Relaxed structures: Pnma ZrGe(010) on Fm-3m TiC(100)

3 cells of ZrGe(010) on 12 of TiC(100), with [101] along [010]; the film is strained by +2.9% and −4.9% in the plane and +0.8% along its normal. The learned potential PET-MAD placed the film on the substrate, for up to three pairs of terminations. DFT then relaxed up to 6 Å on each side of the interface, with the rest of the substrate held and the rest of the film rigid, and the same atoms of each slab alone.

The interface (72 C, 36 Ge, 72 Ti and 36 Zr atoms), relaxed in r2SCAN+rVV10:
216
Lattice="-6.1178 6.1178 0 -9.1767 -9.1767 0 0 0 38.4" pbc="T T F"
C -9.178 -6.118 7.675
C -6.119 -6.118 7.675
C -12.236 -3.059 7.675
C -9.178 -3.059 7.675
C -6.119 -3.059 7.675
C -3.06 -3.059 7.675
C -9.178 0 7.675
C -6.119 0 7.675
C -3.06 0 7.675
C -0.001 0 7.675
C -6.119 3.059 7.675
C -3.06 3.059 7.675
Ti -7.649 -7.647 7.776
Ti -10.708 -4.588 7.776
Ti -7.649 -4.588 7.776
Ti -4.59 -4.588 7.776
Ti -10.708 -1.529 7.776
Ti -7.649 -1.529 7.776
Ti -4.59 -1.529 7.776
Ti -1.531 -1.529 7.776
Ti -7.649 1.53 7.776
Ti -4.59 1.53 7.776
Ti -1.531 1.53 7.776
Ti -4.59 4.589 7.776
C -7.649 -7.648 9.848
C -10.708 -4.589 9.848
C -7.649 -4.589 9.848
C -4.59 -4.589 9.848
C -10.708 -1.53 9.848
C -7.649 -1.53 9.848
C -4.59 -1.53 9.848
C -1.531 -1.53 9.848
C -7.649 1.529 9.848
C -4.59 1.529 9.848
C -1.531 1.529 9.848
C -4.59 4.588 9.848
Ti -9.178 -6.116 9.865
Ti -6.119 -6.116 9.865
Ti -12.237 -3.057 9.865
Ti -9.178 -3.057 9.865
Ti -6.119 -3.057 9.865
Ti -3.06 -3.057 9.865
Ti -9.178 0.002 9.865
Ti -6.119 0.002 9.865
Ti -3.06 0.002 9.865
Ti -0.001 0.002 9.865
Ti -6.119 3.061 9.865
Ti -3.06 3.061 9.865
Ti -7.648 -7.645 12.009
C -9.177 -6.119 12.002
C -6.118 -6.119 12.002
Ti -10.707 -4.586 12.009
Ti -7.648 -4.586 12.009
Ti -4.589 -4.586 12.009
C -12.236 -3.06 12.002
C -9.177 -3.06 12.002
C -6.118 -3.06 12.002
C -3.059 -3.06 12.002
Ti -10.707 -1.527 12.009
Ti -7.648 -1.527 12.009
Ti -4.589 -1.527 12.009
Ti -1.53 -1.527 12.009
C -9.177 -0.001 12.002
C -6.118 -0.001 12.002
C -3.059 -0.001 12.002
C 0 -0.001 12.002
Ti -7.648 1.532 12.009
Ti -4.589 1.532 12.009
Ti -1.53 1.532 12.009
C -6.118 3.058 12.002
C -3.059 3.058 12.002
Ti -4.589 4.591 12.009
Ti -9.176 -9.17 14.138
Ti -12.231 -6.118 14.135
Ti -3.062 0.005 14.145
Ti -6.128 3.06 14.146
Ti -9.17 -6.111 14.164
C -13.761 -4.586 14.154
C -10.697 -4.588 14.177
C -7.646 -4.584 14.194
C -4.591 -4.586 14.179
Ti -12.221 -3.054 14.156
Ti -9.173 -3.058 14.17
Ti -6.128 -3.064 14.164
Ti -3.067 -3.063 14.154
C -13.757 -1.523 14.17
C -10.698 -1.53 14.186
C -7.651 -1.529 14.191
C -4.596 -1.526 14.187
C -1.535 -1.525 14.168
Ti -12.228 0.002 14.168
Ti -9.179 -0.002 14.174
Ti -6.135 0.003 14.151
C -7.659 1.531 14.175
C -4.595 1.53 14.158
C -1.529 1.529 14.174
Ti -13.761 -4.581 16.233
Ti -10.688 -7.659 16.273
Ti -10.688 -4.602 16.31
Ti -7.662 -4.599 16.33
C -15.288 -3.058 16.298
C -12.221 -3.069 16.316
C -3.072 -3.031 16.337
Ti -13.752 -1.524 16.287
Ti -10.689 -1.548 16.33
Ti -7.655 -1.521 16.335
Ti -4.598 -1.51 16.26
Ti -1.541 -1.513 16.273
C -6.13 0.022 16.331
C -3.071 -0.007 16.34
Ti -10.702 1.518 16.323
Ti -4.613 1.532 16.262
Ti -7.666 1.558 16.299
C -3.057 3.043 16.28
C -6.134 3.079 16.309
C -9.177 -6.122 16.367
C -9.173 -3.068 16.404
C -6.122 -3.048 16.37
C -12.229 -0.004 16.352
C -9.174 -0.001 16.385
Ti -15.229 -3.081 18.326
Ti -3.101 3.006 18.257
Ti -12.26 -3.114 18.373
Ti -6.113 -3.047 18.395
Ti -3.085 -3.018 18.38
Ti -12.213 -0.024 18.397
Ti -3.082 0.019 18.408
Ti -6.156 0.101 18.366
Ti -6.116 3.133 18.366
Ti -9.193 -6.173 18.496
C -13.729 -4.616 18.469
C -4.568 -4.548 18.48
Ti -9.181 -3.08 18.512
C -13.733 -1.544 18.504
Ti -9.143 0.008 18.481
C -4.606 1.567 18.456
C -10.762 -4.649 18.628
C -10.719 -1.561 18.616
C -7.59 -1.474 18.612
C -7.683 1.606 18.578
C -7.602 4.63 18.64
C -7.615 -4.602 18.658
C -1.55 1.461 18.662
C -4.655 -1.481 18.762
Ge -10.559 1.218 20.506
Ge -4.91 1.839 20.474
Zr -11.738 -5.311 20.74
Ge -3.614 -1.531 20.679
Ge -13.768 -3.244 20.756
Zr -1.255 0.242 20.782
Zr -7.813 2.293 20.812
Zr -7.19 -4.671 20.914
Zr -11.349 -1.701 20.857
Zr -6.336 -1.072 20.894
Ge -9.238 -6.283 21.132
Ge -8.78 -2.391 21.064
Ge -1.928 -1.732 22.738
Zr -3.809 0.503 22.722
Zr -5.439 3.82 22.703
Zr -4.493 -3.231 22.787
Zr -8.976 -0.362 22.838
Ge -6.59 0.978 22.792
Ge -10.793 -7.089 22.851
Ge -12.223 -3.649 22.857
Ge -7.122 -2.725 22.921
Ge -11.755 0.086 22.868
Zr -7.89 -7.563 23.007
Zr -9.653 -4.234 23.032
Ge -5.16 1.962 24.747
Zr -12.087 -5.708 24.83
Ge -13.912 -3.504 24.8
Ge -8.8 -2.346 24.844
Zr -11.416 -1.895 24.848
Ge -3.668 -1.406 24.764
Zr -6.283 -0.869 24.814
Zr -1.2 0.114 24.799
Ge -10.295 0.998 24.805
Zr -7.973 2.432 24.784
Ge -9.276 -6.182 24.875
Zr -6.993 -4.698 24.854
Zr -7.906 -7.552 26.767
Ge -10.723 -7.125 26.778
Zr -9.62 -4.236 26.776
Ge -12.223 -3.745 26.78
Zr -4.522 -3.217 26.776
Ge -7.125 -2.726 26.78
Ge -2.027 -1.706 26.78
Zr -8.926 -0.415 26.767
Ge -11.742 0.013 26.778
Zr -3.828 0.605 26.767
Ge -6.644 1.032 26.778
Zr -5.542 3.921 26.776
Ge -9.284 -6.195 28.706
Zr -12.096 -5.732 28.739
Zr -6.998 -4.712 28.739
Ge -13.871 -3.426 28.721
Ge -8.773 -2.407 28.721
Zr -11.389 -1.906 28.744
Ge -3.675 -1.387 28.721
Zr -6.29 -0.886 28.744
Zr -1.192 0.134 28.744
Ge -10.304 0.942 28.706
Ge -5.205 1.962 28.706
Zr -8.018 2.425 28.739
Zr -7.812 -7.507 30.538
Zr -9.727 -4.245 30.508
Zr -4.629 -3.226 30.508
Zr -8.832 -0.37 30.538
Zr -3.734 0.65 30.538
Zr -5.649 3.912 30.508
Ge -10.55 -6.997 30.809
Ge -12.438 -3.743 30.801
Ge -7.34 -2.723 30.801
Ge -2.241 -1.703 30.801
Ge -11.569 0.14 30.809
Ge -6.471 1.16 30.809

The strained slab of Pnma ZrGe(010) alone (36 Ge and 36 Zr atoms), relaxed in r2SCAN+rVV10:
72
Lattice="-6.1178 6.1178 0 -9.1767 -9.1767 0 0 0 23.04" pbc="T T F"
Ge -9.442 -6.207 6.502
Ge -13.653 -3.366 6.522
Ge -8.555 -2.346 6.522
Ge -3.457 -1.327 6.522
Ge -10.462 0.93 6.502
Ge -5.364 1.95 6.502
Zr -12.166 -5.728 6.795
Zr -7.068 -4.708 6.795
Zr -11.258 -1.846 6.812
Zr -6.16 -0.827 6.812
Zr -1.062 0.193 6.812
Zr -8.087 2.43 6.795
Zr -7.87 -7.503 8.544
Zr -8.89 -0.365 8.544
Zr -3.792 0.655 8.544
Ge -10.689 -7.053 8.611
Zr -9.602 -4.212 8.553
Ge -12.195 -3.684 8.588
Zr -4.504 -3.192 8.553
Ge -7.097 -2.664 8.588
Ge -1.999 -1.645 8.588
Ge -11.709 0.084 8.611
Ge -6.611 1.104 8.611
Zr -5.524 3.945 8.553
Ge -9.241 -6.11 10.532
Zr -12.062 -5.665 10.546
Zr -6.964 -4.645 10.546
Ge -13.871 -3.371 10.529
Ge -8.773 -2.352 10.529
Ge -3.674 -1.332 10.529
Ge -10.261 1.027 10.532
Ge -5.163 2.047 10.532
Zr -7.983 2.492 10.546
Zr -11.373 -1.853 10.553
Zr -6.274 -0.833 10.553
Zr -1.176 0.187 10.553
Zr -7.889 -7.5 12.481
Ge -10.706 -7.072 12.492
Zr -9.603 -4.184 12.49
Ge -12.206 -3.693 12.495
Zr -4.505 -3.164 12.49
Ge -7.108 -2.673 12.495
Ge -2.01 -1.654 12.495
Zr -8.909 -0.363 12.481
Ge -11.725 0.065 12.492
Zr -3.811 0.657 12.481
Ge -6.627 1.085 12.492
Zr -5.525 3.973 12.49
Ge -9.267 -6.143 14.42
Ge -13.854 -3.374 14.436
Ge -8.755 -2.355 14.436
Ge -3.657 -1.335 14.436
Ge -10.286 0.995 14.42
Ge -5.188 2.014 14.42
Zr -12.079 -5.68 14.454
Zr -6.981 -4.66 14.454
Zr -11.371 -1.853 14.459
Zr -6.273 -0.834 14.459
Zr -1.175 0.186 14.459
Zr -8 2.478 14.454
Zr -9.71 -4.193 16.223
Zr -4.612 -3.174 16.223
Zr -5.631 3.964 16.223
Zr -7.795 -7.455 16.252
Zr -8.815 -0.317 16.252
Zr -3.717 0.702 16.252
Ge -10.533 -6.945 16.524
Ge -12.421 -3.69 16.516
Ge -7.322 -2.671 16.516
Ge -2.224 -1.651 16.516
Ge -11.552 0.193 16.524
Ge -6.454 1.212 16.524

The interface (72 C, 36 Ge, 72 Ti and 36 Zr atoms), relaxed in r2SCAN+rVV10:
216
Lattice="-6.1178 6.1178 0 -9.1767 -9.1767 0 0 0 38.4" pbc="T T F"
C -9.178 -6.118 6.867
C -6.119 -6.118 6.867
C -12.236 -3.059 6.867
C -9.178 -3.059 6.867
C -6.119 -3.059 6.867
C -3.06 -3.059 6.867
C -9.178 0 6.867
C -6.119 0 6.867
C -3.06 0 6.867
C -0.001 0 6.867
C -6.119 3.059 6.867
C -3.06 3.059 6.867
Ti -7.649 -7.647 6.968
Ti -10.708 -4.588 6.968
Ti -7.649 -4.588 6.968
Ti -4.59 -4.588 6.968
Ti -10.708 -1.529 6.968
Ti -7.649 -1.529 6.968
Ti -4.59 -1.529 6.968
Ti -1.531 -1.529 6.968
Ti -7.649 1.53 6.968
Ti -4.59 1.53 6.968
Ti -1.531 1.53 6.968
Ti -4.59 4.589 6.968
C -7.649 -7.648 9.041
C -10.708 -4.589 9.041
C -7.649 -4.589 9.041
C -4.59 -4.589 9.041
C -10.708 -1.53 9.041
C -7.649 -1.53 9.041
C -4.59 -1.53 9.041
C -1.531 -1.53 9.041
C -7.649 1.529 9.041
C -4.59 1.529 9.041
C -1.531 1.529 9.041
C -4.59 4.588 9.041
Ti -9.178 -6.116 9.057
Ti -6.119 -6.116 9.057
Ti -12.237 -3.057 9.057
Ti -9.178 -3.057 9.057
Ti -6.119 -3.057 9.057
Ti -3.06 -3.057 9.057
Ti -9.178 0.002 9.057
Ti -6.119 0.002 9.057
Ti -3.06 0.002 9.057
Ti -0.001 0.002 9.057
Ti -6.119 3.061 9.057
Ti -3.06 3.061 9.057
Ti -7.648 -7.645 11.202
C -9.177 -6.119 11.194
C -6.118 -6.119 11.194
Ti -10.707 -4.586 11.202
Ti -7.648 -4.586 11.202
Ti -4.589 -4.586 11.202
C -12.236 -3.06 11.194
C -9.177 -3.06 11.194
C -6.118 -3.06 11.194
C -3.059 -3.06 11.194
Ti -10.707 -1.527 11.202
Ti -7.648 -1.527 11.202
Ti -4.589 -1.527 11.202
Ti -1.53 -1.527 11.202
C -9.177 -0.001 11.194
C -6.118 -0.001 11.194
C -3.059 -0.001 11.194
C 0 -0.001 11.194
Ti -7.648 1.532 11.202
Ti -4.589 1.532 11.202
Ti -1.53 1.532 11.202
C -6.118 3.058 11.194
C -3.059 3.058 11.194
Ti -4.589 4.591 11.202
Ti -9.174 -6.118 13.347
Ti -6.115 -6.116 13.35
Ti -12.232 -3.062 13.347
Ti -3.063 -0.003 13.35
Ti -6.128 3.057 13.347
Ti -3.062 3.061 13.335
C -10.703 -4.588 13.365
C -7.646 -4.587 13.371
C -4.593 -4.588 13.359
Ti -9.172 -3.06 13.352
Ti -6.123 -3.06 13.358
Ti -3.063 -3.061 13.357
C -13.763 -1.532 13.368
C -10.706 -1.533 13.368
C -7.65 -1.529 13.37
C -4.598 -1.526 13.37
C -1.532 -1.532 13.356
Ti -9.18 0.002 13.357
Ti -6.123 0.002 13.355
C -7.654 1.531 13.375
C -4.595 1.528 13.365
C -1.527 1.524 13.355
C -4.589 4.584 13.364
Ti -6.12 6.11 13.351
C -12.229 -6.118 15.471
C -9.169 -6.127 15.519
Ti -10.688 -4.587 15.483
Ti -7.652 -4.595 15.501
Ti -4.602 -4.579 15.501
C -15.284 -3.066 15.536
C -6.135 -3.055 15.543
C -3.077 -3.053 15.533
Ti -13.762 -1.542 15.474
Ti -10.704 -1.548 15.488
Ti -7.649 -1.528 15.501
Ti -4.607 -1.516 15.496
Ti -1.538 -1.532 15.492
C -12.237 -0.014 15.521
C -9.174 -0.005 15.542
C -3.073 0.008 15.538
Ti -7.655 1.52 15.504
Ti -4.6 1.524 15.473
Ti -1.522 1.517 15.463
C -6.124 3.047 15.531
Ti -4.589 4.59 15.482
C -12.234 -3.069 15.556
C -9.175 -3.07 15.558
C -6.127 0.011 15.567
Ti -12.194 -6.119 17.468
Ti -9.185 -6.18 17.586
C -4.616 -4.599 17.614
Ti -12.239 -3.068 17.643
Ti -15.28 -3.047 17.612
Ti -9.169 -3.04 17.637
Ti -6.157 -3.025 17.634
Ti -3.128 -3.025 17.59
C -1.55 -1.509 17.603
Ti -12.204 -0.057 17.555
Ti -9.197 -0.042 17.597
Ti -3.076 0.039 17.599
Ti -6.106 3.041 17.566
C -10.697 -4.602 17.706
C -10.694 -1.548 17.696
C -7.66 -1.531 17.712
C -4.627 -1.504 17.705
Ti -6.123 -0.01 17.671
C -1.523 1.508 17.661
C -7.653 -4.619 17.804
C -13.758 -1.535 17.768
C -7.689 1.511 17.846
C -4.565 1.563 17.814
C -4.574 4.537 17.757
Ge -7.449 4.486 19.473
Ge -10.751 -5.092 19.649
Ge -4.806 -4.432 19.582
Zr -4.114 2.608 19.904
Zr -7.525 -5.244 19.973
Zr -8.069 1.821 20.063
Ge -3.144 0.726 21.634
Ge -8.922 -3.803 21.694
Ge -13.351 -1.257 21.684
Ge -8.18 -0.297 21.707
Zr -9.923 -6.772 21.773
Zr -11.703 -3.543 21.844
Ge -3.773 -2.911 21.766
Zr -6.485 -2.576 21.752
Zr -10.846 0.282 21.862
Ge -4.85 4.259 21.859
Zr -5.756 1.32 22.047
Zr -7.563 4.602 22.015
Zr -7.451 -5.328 23.729
Ge -10.242 -4.899 23.733
Ge -5.13 -3.89 23.744
Ge -11.765 -1.518 23.746
Ge -6.655 -0.578 23.749
Ge -1.549 0.568 23.732
Zr -14.243 -3.009 23.797
Zr -9.145 -2.029 23.77
Zr -4.034 -0.998 23.79
Zr -8.44 1.778 23.784
Zr -3.342 2.809 23.786
Ge -6.146 3.26 23.86
Zr -9.889 -6.835 25.731
Ge -8.788 -3.923 25.733
Zr -11.591 -3.51 25.734
Ge -3.69 -2.903 25.733
Zr -6.492 -2.491 25.734
Ge -13.402 -1.19 25.731
Ge -8.303 -0.17 25.731
Zr -10.909 0.302 25.731
Ge -3.205 0.85 25.731
Zr -5.811 1.322 25.731
Ge -4.709 4.234 25.733
Zr -7.512 4.647 25.734
Zr -7.413 -5.295 27.68
Ge -10.202 -4.875 27.677
Ge -5.104 -3.856 27.677
Zr -14.23 -3.061 27.732
Zr -9.132 -2.041 27.732
Ge -11.75 -1.522 27.659
Zr -4.034 -1.021 27.732
Ge -6.652 -0.503 27.659
Ge -1.554 0.517 27.659
Zr -8.433 1.842 27.68
Zr -3.335 2.862 27.68
Ge -6.123 3.282 27.677
Zr -11.606 -3.505 29.529
Zr -6.508 -2.486 29.529
Zr -7.527 4.652 29.529
Zr -9.902 -6.842 29.563
Zr -10.921 0.295 29.563
Zr -5.823 1.315 29.563
Ge -7.255 -7.161 29.692
Ge -8.274 -0.024 29.692
Ge -3.176 0.996 29.692
Ge -8.773 -4.105 29.861
Ge -3.675 -3.085 29.861
Ge -4.695 4.052 29.861
Zr -14.313 -2.932 31.291
Zr -9.215 -1.912 31.291
Zr -4.117 -0.892 31.291
Ge -11.887 -1.597 31.625
Ge -6.789 -0.577 31.625
Ge -1.69 0.442 31.625

The strained slab of Pnma ZrGe(010) alone (36 Ge and 36 Zr atoms), relaxed in r2SCAN+rVV10:
72
Lattice="-6.1178 6.1178 0 -9.1767 -9.1767 0 0 0 25.6" pbc="T T F"
Ge -10.177 -5.062 6.879
Ge -5.079 -4.043 6.879
Ge -6.098 3.095 6.879
Zr -7.427 -5.34 7.165
Zr -8.447 1.798 7.165
Zr -3.349 2.817 7.165
Ge -13.348 -1.331 8.746
Ge -8.25 -0.311 8.746
Ge -3.152 0.709 8.746
Ge -8.945 -3.874 8.759
Ge -3.847 -2.855 8.759
Ge -4.867 4.283 8.759
Zr -11.68 -3.648 8.948
Zr -6.582 -2.628 8.948
Zr -7.601 4.509 8.948
Zr -9.883 -6.836 9.011
Zr -10.903 0.302 9.011
Zr -5.805 1.321 9.011
Zr -7.457 -5.39 10.838
Zr -14.247 -3.091 10.834
Zr -9.149 -2.071 10.834
Ge -11.762 -1.58 10.815
Zr -4.051 -1.052 10.834
Ge -6.664 -0.56 10.815
Ge -1.565 0.46 10.815
Zr -8.477 1.748 10.838
Zr -3.379 2.767 10.838
Ge -10.256 -4.935 10.875
Ge -5.158 -3.916 10.875
Ge -6.178 3.222 10.875
Zr -9.915 -6.878 12.801
Ge -8.813 -3.965 12.803
Zr -11.616 -3.553 12.804
Ge -3.715 -2.946 12.803
Zr -6.518 -2.533 12.804
Ge -13.427 -1.232 12.802
Ge -8.329 -0.212 12.802
Zr -10.935 0.26 12.801
Ge -3.231 0.807 12.802
Zr -5.836 1.279 12.801
Ge -4.735 4.192 12.803
Zr -7.538 4.605 12.804
Ge -10.227 -4.918 14.748
Ge -5.129 -3.898 14.748
Ge -11.776 -1.565 14.729
Ge -6.678 -0.545 14.729
Ge -1.58 0.475 14.729
Ge -6.149 3.239 14.748
Zr -7.439 -5.338 14.751
Zr -14.256 -3.103 14.803
Zr -9.158 -2.083 14.803
Zr -4.059 -1.064 14.803
Zr -8.458 1.8 14.751
Zr -3.36 2.819 14.751
Zr -9.928 -6.885 16.633
Zr -11.632 -3.548 16.6
Zr -6.533 -2.528 16.6
Zr -10.947 0.253 16.633
Zr -5.849 1.273 16.633
Zr -7.553 4.609 16.6
Ge -7.28 -7.204 16.762
Ge -8.3 -0.066 16.762
Ge -3.201 0.953 16.762
Ge -8.799 -4.147 16.932
Ge -3.7 -3.128 16.932
Ge -4.72 4.01 16.932
Zr -14.339 -2.974 18.361
Zr -9.241 -1.955 18.361
Zr -4.142 -0.935 18.361
Ge -11.912 -1.639 18.695
Ge -6.814 -0.62 18.695
Ge -1.716 0.4 18.695
